Relaxed structures: P63/mcm Nb5N6(0001) on Fm-3m Au(111)

1 cell of Nb5N6(0001) on 3 of Au(111), with [2-1-10] along [1-21]; the film is strained by −3.1% and −3.1% in the plane and +2.3% along its normal. The learned potential PET-MAD placed the film on the substrate, for up to three pairs of terminations. DFT then relaxed up to 6 Å on each side of the interface, with the rest of the substrate held and the rest of the film rigid, and the same atoms of each slab alone.

The interface (15 Au, 18 N and 15 Nb atoms), relaxed in r2SCAN+rVV10:
48
Lattice="0 5.0357 0 -4.361 -2.5178 0 0 0 40.32" pbc="T T F"
Au -4.359 -0.842 6.541
Au -2.906 1.676 6.541
Au -1.452 4.194 6.541
Au -2.907 -0.004 8.969
Au -1.454 2.514 8.969
Au 0 5.032 8.969
Au -2.907 -1.679 11.34
Au -1.454 0.839 11.34
Au 0 3.357 11.34
Au -4.354 -0.842 13.698
Au -2.907 1.681 13.686
Au -1.445 4.194 13.698
Au -2.899 -0.006 16.136
Au -4.336 2.507 16.145
Au -1.441 2.52 16.136
Nb -1.439 0.83 18.454
N -2.838 0.01 19.51
N -0.03 0.029 19.513
N -1.45 2.453 19.509
Nb -4.316 -0.813 20.844
Nb -2.935 1.678 20.846
Nb -1.423 4.145 20.844
N -2.88 -0.007 22.209
N -4.351 2.518 22.201
N -1.44 2.498 22.203
Nb -1.434 0.831 23.441
Nb -2.892 3.344 23.47
N -4.347 -0.869 24.761
N -1.453 -0.834 24.762
N -2.871 1.679 24.762
Nb -2.925 0.009 26.11
Nb -4.342 2.471 26.111
Nb -1.403 2.53 26.111
N -4.347 -0.869 27.461
N -1.454 -0.833 27.46
N -2.871 1.678 27.459
Nb -1.435 0.829 28.774
Nb -2.89 3.344 28.772
N -2.875 -0.012 30.083
N -4.347 2.523 30.085
N -1.444 2.497 30.084
Nb -4.32 -0.82 31.419
Nb -2.924 1.672 31.419
Nb -1.419 4.151 31.419
N -2.847 0.002 32.799
N -0.011 0.018 32.799
N -1.444 2.465 32.805
Nb -1.434 0.825 33.736

The strained slab of P63/mcm Nb5N6(0001) alone (18 N and 15 Nb atoms), relaxed in r2SCAN+rVV10:
33
Lattice="0 5.0357 0 -4.361 -2.5178 0 0 0 28.8" pbc="T T F"
Nb -1.449 0.837 6.796
N -2.867 0.006 7.742
N -0.02 0.024 7.743
N -1.458 2.48 7.742
Nb -4.324 -0.807 9.118
Nb -2.949 1.687 9.117
Nb -1.434 4.149 9.117
N -2.882 -0.003 10.466
N -0.005 0.015 10.465
N -1.458 2.495 10.464
Nb -1.448 0.831 11.744
Nb -2.897 3.35 11.767
N -4.357 -0.866 13.05
N -1.463 -0.831 13.052
N -2.881 1.682 13.052
Nb -2.935 0.012 14.4
Nb -4.352 2.474 14.401
Nb -1.413 2.533 14.4
N -1.464 -0.83 15.749
N -2.881 1.681 15.748
N -4.357 -0.866 15.75
Nb -1.445 0.832 17.064
Nb -2.9 3.347 17.061
N -4.357 -2.51 18.374
N -2.885 -0.009 18.372
N -1.454 2.5 18.373
Nb -4.33 -0.817 19.708
Nb -2.934 1.675 19.708
Nb -1.429 4.154 19.709
N -2.857 0.005 21.088
N -0.021 0.021 21.089
N -1.454 2.468 21.095
Nb -1.444 0.828 22.026
